Relaxed structures from a DFT study of Br on Se's site in free-standing monolayer 2H-MoSe2

They can include metastable forms and reference structures, such as a clean host or a free molecule. Learned potentials proposed many of the starting structures, and made any amorphous part.

A slab (BrMo36Se71, net moment 1 μB), relaxed in HSE06:
108
Lattice="19.6876 0 0 -9.8438 17.05 0 0 0 19" pbc="T T F"
Se 3.26 1.904 7.814
Se 6.556 1.896 7.789
Se 9.841 1.895 7.783
Se 13.125 1.896 7.787
Se 16.404 1.895 7.81
Se 1.638 4.713 7.814
Se 4.915 4.732 7.797
Se 8.2 4.736 7.783
Se 11.485 4.738 7.783
Se 14.768 4.743 7.793
Se -1.651 4.762 7.779
Se -3.283 7.586 7.788
Se 0.002 7.574 7.796
Se 3.279 7.571 7.789
Se 6.561 7.575 7.783
Se 9.843 7.577 7.781
Se 13.126 7.58 7.782
Se -4.918 10.421 7.782
Se -1.638 10.421 7.783
Se 1.642 10.418 7.784
Se 4.921 10.417 7.783
Se 8.205 10.419 7.784
Se 11.487 10.418 7.782
Se -6.556 13.256 7.788
Se -3.279 13.263 7.783
Se 0.002 13.262 7.783
Se 3.283 13.261 7.785
Se 6.564 13.26 7.788
Se 9.851 13.259 7.793
Se -8.188 16.081 7.78
Se -4.925 16.106 7.796
Se -1.641 16.104 7.783
Se 1.642 16.104 7.785
Se 4.922 16.102 7.79
Se 8.203 16.099 7.81
Se -0.031 1.877 7.867
Mo 6.566 0.001 9.438
Mo 9.843 0 9.433
Mo 13.123 -0.002 9.439
Mo 8.201 2.843 9.434
Mo 11.48 2.843 9.433
Mo 14.752 2.851 9.443
Mo -3.278 5.703 9.448
Mo 6.563 5.683 9.437
Mo 9.842 5.684 9.432
Mo 13.123 5.691 9.435
Mo -4.924 8.532 9.434
Mo -1.642 8.532 9.439
Mo 1.643 8.528 9.438
Mo 4.922 8.522 9.434
Mo 8.203 8.523 9.432
Mo 11.485 8.525 9.432
Mo -6.557 11.361 9.434
Mo -3.278 11.368 9.433
Mo 0.002 11.368 9.433
Mo 3.281 11.365 9.433
Mo 6.562 11.362 9.433
Mo 9.849 11.361 9.435
Mo -8.185 14.201 9.449
Mo -4.917 14.204 9.439
Mo -1.639 14.209 9.433
Mo 1.641 14.208 9.434
Mo 4.919 14.207 9.439
Mo 8.206 14.191 9.444
Mo 1.65 2.847 9.48
Mo 4.923 2.839 9.45
Mo -1.684 2.941 9.456
Mo -0.003 5.682 9.455
Mo 3.279 5.685 9.45
Mo -9.783 16.963 9.457
Mo -6.566 17.048 9.454
Mo 6.545 17.038 9.454
Se 3.301 1.89 11.108
Se 6.572 1.892 11.091
Se 9.843 1.895 11.083
Se 13.114 1.897 11.087
Se 16.379 1.906 11.089
Se 4.929 4.74 11.095
Se 8.206 4.737 11.084
Se 11.482 4.738 11.082
Se 14.757 4.748 11.09
Se -1.653 4.793 11.133
Se 1.647 4.755 11.108
Se -3.288 7.598 11.091
Se 0.002 7.59 11.091
Se 3.285 7.587 11.091
Se 6.565 7.579 11.084
Se 9.844 7.577 11.081
Se 13.123 7.583 11.085
Se -4.918 10.422 11.086
Se -1.638 10.426 11.086
Se 1.642 10.424 11.085
Se 4.922 10.418 11.083
Se 8.204 10.416 11.082
Se 11.488 10.414 11.085
Se -6.548 13.245 11.091
Se 6.559 13.249 11.088
Se 9.85 13.247 11.09
Se -3.275 13.26 11.086
Se 0.001 13.262 11.083
Se 3.279 13.258 11.085
Se -8.161 16.064 11.133
Se -4.911 16.098 11.091
Se -1.637 16.101 11.085
Se 1.637 16.102 11.085
Se 4.908 16.095 11.099
Se 8.199 16.072 11.09
Br -0.014 1.885 11.221

A slab (BrMo36Se71, charge -1, net moment 2 μB), relaxed in HSE06:
108
Lattice="19.6876 0 0 -9.8438 17.05 0 0 0 19" pbc="T T F"
Se 3.297 1.865 7.713
Se 6.569 1.884 7.721
Se 9.846 1.891 7.726
Se 13.128 1.894 7.735
Se 4.912 4.73 7.723
Se 8.202 4.733 7.721
Se 11.487 4.736 7.73
Se 14.769 4.742 7.744
Se -1.655 4.763 7.735
Se 1.623 4.764 7.713
Se -3.283 7.587 7.744
Se -0.007 7.59 7.74
Se 3.276 7.588 7.721
Se 6.559 7.578 7.721
Se 9.844 7.578 7.727
Se 13.127 7.58 7.734
Se -4.918 10.422 7.737
Se -1.64 10.426 7.736
Se 1.639 10.426 7.73
Se 4.92 10.423 7.726
Se 8.205 10.421 7.73
Se 11.488 10.419 7.734
Se -6.555 13.255 7.744
Se -3.275 13.258 7.736
Se 0.003 13.262 7.732
Se 3.282 13.264 7.732
Se 6.564 13.264 7.735
Se 9.851 13.261 7.744
Se -8.186 16.076 7.735
Se -4.915 16.09 7.74
Se -1.635 16.097 7.73
Se 1.644 16.102 7.732
Se 4.922 16.103 7.736
Se -0.022 1.882 7.817
Se 16.412 1.897 7.765
Se 8.208 16.106 7.765
Mo 1.702 2.877 9.33
Mo 4.93 2.825 9.367
Mo 8.204 2.839 9.372
Mo 11.48 2.84 9.378
Mo 14.75 2.85 9.392
Mo -1.687 2.941 9.417
Mo -3.283 5.702 9.402
Mo -0.021 5.705 9.398
Mo 3.271 5.698 9.367
Mo 6.559 5.681 9.367
Mo 9.84 5.681 9.374
Mo 13.121 5.689 9.385
Mo -4.925 8.533 9.388
Mo -1.641 8.542 9.391
Mo 1.642 8.536 9.38
Mo 4.92 8.527 9.372
Mo 8.2 8.522 9.374
Mo 11.483 8.524 9.381
Mo -6.557 11.36 9.388
Mo -3.276 11.37 9.388
Mo 0.002 11.372 9.384
Mo 3.28 11.369 9.379
Mo 6.559 11.363 9.378
Mo 9.847 11.36 9.384
Mo -8.187 14.197 9.402
Mo -4.907 14.199 9.391
Mo -1.635 14.207 9.384
Mo 1.641 14.209 9.382
Mo 4.917 14.207 9.386
Mo 8.202 14.19 9.392
Mo -9.78 16.96 9.417
Mo -6.554 17.021 9.398
Mo -3.271 17.045 9.38
Mo 0.002 17.048 9.379
Mo 3.278 17.046 9.386
Mo 6.539 17.036 9.405
Se 3.284 1.896 11.02
Se 6.565 1.894 11.024
Se 9.84 1.895 11.026
Se 13.112 1.894 11.034
Se 16.376 1.904 11.04
Se 1.644 4.737 11.02
Se 4.913 4.731 11.007
Se 8.196 4.734 11.019
Se 11.477 4.736 11.026
Se 14.754 4.744 11.04
Se -3.286 7.599 11.042
Se 0.004 7.599 11.039
Se 3.282 7.58 11.024
Se 6.557 7.572 11.019
Se 9.837 7.574 11.024
Se 13.12 7.58 11.034
Se -4.918 10.421 11.039
Se -1.636 10.43 11.04
Se 1.644 10.425 11.031
Se 4.92 10.416 11.025
Se 8.199 10.413 11.026
Se 11.484 10.413 11.034
Se -6.546 13.246 11.042
Se 6.556 13.25 11.034
Se 9.845 13.247 11.04
Se -3.269 13.26 11.041
Se 0.005 13.264 11.034
Se 3.279 13.258 11.032
Se -4.901 16.095 11.039
Se -1.634 16.103 11.031
Se 1.637 16.102 11.032
Se 4.905 16.093 11.048
Se 8.196 16.071 11.04
Se -1.65 4.798 11.083
Se -8.154 16.064 11.083
Br -0.102 1.836 11.287

A slab (BrMo36Se71, charge +1), relaxed in rev-vdW-DF2:
108
Lattice="19.8217 0 0 -9.9108 17.1661 0 0 0 19" pbc="T T F"
Se 0 1.908 7.844
Se 3.297 1.921 7.803
Se 6.604 1.911 7.786
Se 9.91 1.909 7.778
Se 13.217 1.911 7.782
Se 16.527 1.921 7.8
Se -1.659 4.756 7.799
Se 1.66 4.755 7.802
Se 4.957 4.769 7.79
Se 8.259 4.77 7.779
Se 11.562 4.77 7.777
Se 14.865 4.77 7.787
Se -3.306 7.626 7.782
Se 0 7.617 7.789
Se 3.306 7.625 7.783
Se 6.61 7.628 7.778
Se 9.911 7.629 7.776
Se 13.212 7.629 7.777
Se -4.958 10.49 7.779
Se -1.653 10.487 7.779
Se 1.653 10.486 7.779
Se 4.958 10.489 7.777
Se 8.261 10.489 7.778
Se 11.561 10.489 7.779
Se 9.912 13.349 7.79
Se -6.612 13.352 7.786
Se -3.309 13.354 7.782
Se -0.001 13.352 7.778
Se 3.308 13.353 7.778
Se 6.613 13.351 7.783
Se -8.273 16.212 7.804
Se -4.967 16.219 7.793
Se -1.657 16.215 7.781
Se 1.655 16.215 7.779
Se 4.968 16.218 7.788
Se 8.277 16.212 7.801
Mo 1.654 14.306 9.45
Mo 3.292 0.008 9.472
Mo 6.605 0.004 9.459
Mo 9.911 0.002 9.452
Mo 13.217 0.004 9.455
Mo 16.532 0.007 9.467
Mo 1.672 2.873 9.491
Mo 4.961 2.865 9.47
Mo 8.261 2.864 9.454
Mo 11.562 2.864 9.452
Mo 14.86 2.864 9.465
Mo 18.15 2.874 9.489
Mo 0 5.708 9.468
Mo 3.31 5.726 9.468
Mo 6.612 5.724 9.456
Mo 9.911 5.723 9.451
Mo 13.21 5.724 9.454
Mo 16.512 5.726 9.465
Mo -1.655 8.579 9.455
Mo 1.654 8.579 9.455
Mo 4.959 8.583 9.453
Mo 8.261 8.582 9.451
Mo 11.561 8.582 9.451
Mo 14.862 8.583 9.452
Mo -3.306 11.443 9.452
Mo 0 11.442 9.45
Mo 3.306 11.443 9.45
Mo 6.61 11.441 9.452
Mo 9.911 11.439 9.456
Mo 13.212 11.441 9.454
Mo -4.961 14.305 9.459
Mo -1.654 14.306 9.452
Mo 4.961 14.305 9.455
Mo 8.26 14.298 9.468
Mo 11.563 14.298 9.47
Mo 9.911 17.144 9.492
Se 6.62 1.909 11.135
Se 9.912 1.908 11.126
Se 13.202 1.908 11.131
Se 16.49 1.909 11.147
Se -1.668 4.793 11.148
Se 1.667 4.793 11.149
Se 4.97 4.778 11.139
Se 8.264 4.771 11.128
Se 11.559 4.77 11.126
Se 14.853 4.776 11.135
Se -3.311 7.64 11.131
Se 0 7.631 11.13
Se 3.31 7.641 11.132
Se 6.612 7.633 11.128
Se 9.911 7.629 11.125
Se 13.21 7.632 11.127
Se -4.956 10.489 11.126
Se -1.652 10.491 11.125
Se 1.652 10.492 11.124
Se 4.956 10.491 11.125
Se 8.258 10.485 11.128
Se 11.563 10.484 11.128
Se -6.602 13.339 11.135
Se 6.601 13.34 11.132
Se 9.91 13.335 11.139
Se -3.303 13.35 11.127
Se 0.001 13.351 11.123
Se 3.303 13.351 11.124
Se -4.955 16.212 11.135
Se -1.65 16.212 11.127
Se 1.652 16.212 11.124
Se 4.956 16.212 11.129
Se 8.247 16.187 11.149
Br -0.001 1.909 11.224
Se 3.332 1.911 11.151
Se -8.246 16.187 11.151

A slab (BrMo36Se71, net moment 1 μB), relaxed in rev-vdW-DF2:
108
Lattice="19.8217 0 0 -9.9108 17.1661 0 0 0 19" pbc="T T F"
Se 3.314 1.907 7.729
Se 6.611 1.907 7.732
Se 9.913 1.907 7.732
Se 13.219 1.909 7.739
Se 1.657 4.777 7.729
Se 4.956 4.769 7.732
Se 8.261 4.769 7.729
Se 11.564 4.768 7.733
Se 14.868 4.765 7.746
Se -3.301 7.623 7.743
Se -0.003 7.621 7.744
Se 3.305 7.632 7.732
Se 6.609 7.63 7.729
Se 9.912 7.63 7.731
Se 13.215 7.628 7.736
Se -4.955 10.491 7.738
Se -1.653 10.489 7.737
Se 1.651 10.489 7.734
Se 4.956 10.492 7.732
Se 8.26 10.492 7.734
Se 11.562 10.492 7.736
Se -6.612 13.357 7.744
Se -3.305 13.352 7.737
Se 0 13.351 7.735
Se 3.306 13.354 7.735
Se 6.611 13.354 7.74
Se 9.909 13.355 7.747
Se -4.964 16.214 7.744
Se -1.653 16.212 7.734
Se 1.655 16.214 7.735
Se 4.965 16.218 7.746
Se 0.001 1.908 7.804
Se 16.529 1.916 7.757
Se -1.657 4.752 7.762
Se -8.276 16.216 7.763
Se 8.272 16.218 7.757
Mo 3.298 0.006 9.421
Mo 6.608 0.001 9.408
Mo 9.911 0 9.406
Mo 13.215 0.001 9.411
Mo 16.525 0.004 9.429
Mo 1.701 2.887 9.385
Mo 4.963 2.859 9.407
Mo 8.262 2.863 9.404
Mo 11.561 2.862 9.407
Mo 14.862 2.859 9.423
Mo 0.001 5.714 9.421
Mo 3.306 5.729 9.407
Mo 6.611 5.724 9.402
Mo 9.911 5.722 9.404
Mo 13.211 5.721 9.411
Mo 16.512 5.721 9.425
Mo -1.65 8.586 9.413
Mo 1.654 8.583 9.408
Mo 4.959 8.584 9.404
Mo 8.259 8.583 9.404
Mo 11.562 8.583 9.406
Mo 14.865 8.582 9.41
Mo -3.302 11.445 9.41
Mo 0 11.443 9.407
Mo 3.304 11.445 9.406
Mo 6.607 11.442 9.407
Mo 9.909 11.442 9.411
Mo 13.213 11.443 9.41
Mo -4.952 14.305 9.413
Mo -1.652 14.305 9.407
Mo 1.653 14.306 9.406
Mo 4.956 14.305 9.411
Mo 8.255 14.303 9.424
Mo 11.559 14.301 9.425
Mo 18.138 2.863 9.455
Mo 9.897 17.139 9.456
Se 3.317 1.918 11.088
Se 6.613 1.909 11.08
Se 9.909 1.908 11.078
Se 13.202 1.905 11.087
Se 16.486 1.902 11.113
Se -1.663 4.791 11.102
Se 1.668 4.774 11.087
Se 4.962 4.772 11.075
Se 8.259 4.77 11.077
Se 11.557 4.768 11.08
Se 14.854 4.772 11.093
Se -3.306 7.639 11.087
Se 0.004 7.63 11.084
Se 3.308 7.634 11.08
Se 6.609 7.629 11.077
Se 9.909 7.628 11.077
Se 13.211 7.63 11.081
Se -4.955 10.49 11.081
Se -1.65 10.494 11.085
Se 1.653 10.491 11.079
Se 4.955 10.489 11.078
Se 8.256 10.485 11.08
Se 11.562 10.487 11.081
Se -6.6 13.345 11.087
Se 3.301 13.35 11.08
Se 6.599 13.341 11.087
Se 9.908 13.339 11.093
Se -3.299 13.351 11.085
Se 0.001 13.352 11.079
Se -8.244 16.192 11.103
Se -4.952 16.215 11.084
Se -1.651 16.213 11.079
Se 1.649 16.211 11.08
Se 4.95 16.209 11.088
Se 8.238 16.188 11.114
Br -0.063 1.871 11.271

A slab (BrMo36Se71, charge -1, net moment 2 μB), relaxed in rev-vdW-DF2:
108
Lattice="19.8217 0 0 -9.9108 17.1661 0 0 0 19" pbc="T T F"
Se 3.305 1.908 7.735
Se 6.603 1.905 7.735
Se 9.91 1.905 7.728
Se 13.217 1.907 7.734
Se 16.515 1.91 7.736
Se -1.656 4.771 7.735
Se 1.65 4.764 7.742
Se 4.948 4.764 7.735
Se 8.256 4.768 7.725
Se 11.564 4.768 7.725
Se 14.869 4.767 7.735
Se -3.302 7.627 7.735
Se -0.001 7.621 7.74
Se 3.3 7.626 7.733
Se 6.605 7.627 7.725
Se 9.91 7.63 7.723
Se 13.215 7.629 7.725
Se -4.954 10.492 7.728
Se -1.651 10.491 7.728
Se 1.651 10.49 7.728
Se 4.954 10.491 7.728
Se 8.26 10.493 7.725
Se 11.562 10.493 7.725
Se -6.608 13.356 7.735
Se -3.302 13.352 7.727
Se 0 13.351 7.729
Se 3.303 13.352 7.728
Se 6.608 13.356 7.733
Se 9.911 13.359 7.735
Se -8.258 16.21 7.734
Se -4.962 16.216 7.741
Se -1.652 16.211 7.727
Se 1.652 16.212 7.728
Se 4.962 16.217 7.739
Se 8.262 16.216 7.742
Se -0.005 1.909 7.811
Mo 3.297 0.003 9.42
Mo 16.519 0.007 9.42
Mo 1.711 2.881 9.419
Mo 4.952 2.857 9.412
Mo 8.262 2.864 9.399
Mo 11.558 2.864 9.399
Mo 14.866 2.861 9.411
Mo 18.106 2.9 9.418
Mo -3.303 5.722 9.412
Mo -0.006 5.718 9.42
Mo 3.302 5.722 9.411
Mo 6.608 5.722 9.399
Mo 9.91 5.72 9.395
Mo 13.211 5.724 9.399
Mo -1.648 8.591 9.405
Mo 1.648 8.59 9.404
Mo 4.959 8.584 9.398
Mo 8.257 8.584 9.395
Mo 11.564 8.584 9.395
Mo 14.861 8.586 9.399
Mo -3.301 11.446 9.4
Mo 0 11.442 9.4
Mo 3.301 11.446 9.4
Mo 6.608 11.44 9.398
Mo 9.911 11.443 9.399
Mo 13.214 11.44 9.399
Mo -8.257 14.31 9.412
Mo -4.946 14.304 9.404
Mo -1.653 14.306 9.4
Mo 1.654 14.306 9.4
Mo 4.948 14.305 9.404
Mo 8.259 14.306 9.411
Mo 9.925 17.104 9.419
Mo -3.298 17.158 9.404
Mo 0 17.163 9.4
Mo 3.299 17.159 9.404
Se 3.328 1.905 11.104
Se 6.615 1.904 11.075
Se 9.91 1.907 11.07
Se 13.205 1.905 11.075
Se 16.491 1.91 11.099
Se -1.667 4.791 11.101
Se 1.663 4.783 11.093
Se 4.961 4.772 11.077
Se 8.26 4.77 11.07
Se 11.56 4.77 11.07
Se 14.857 4.774 11.078
Se -3.306 7.639 11.075
Se -0.001 7.635 11.079
Se 3.305 7.637 11.075
Se 6.609 7.63 11.069
Se 9.91 7.63 11.066
Se 13.212 7.631 11.07
Se -4.955 10.491 11.07
Se -1.651 10.496 11.076
Se 1.652 10.495 11.076
Se 4.955 10.491 11.069
Se 8.259 10.489 11.069
Se 11.562 10.488 11.07
Se -6.6 13.346 11.075
Se -3.299 13.349 11.077
Se 3.3 13.349 11.075
Se 6.601 13.346 11.075
Se 9.911 13.344 11.077
Se 0 13.351 11.072
Se -8.244 16.191 11.105
Se -4.952 16.21 11.078
Se -1.648 16.209 11.076
Se 1.648 16.21 11.076
Se 4.951 16.21 11.079
Se 8.252 16.195 11.092
Br -0.009 1.91 11.277
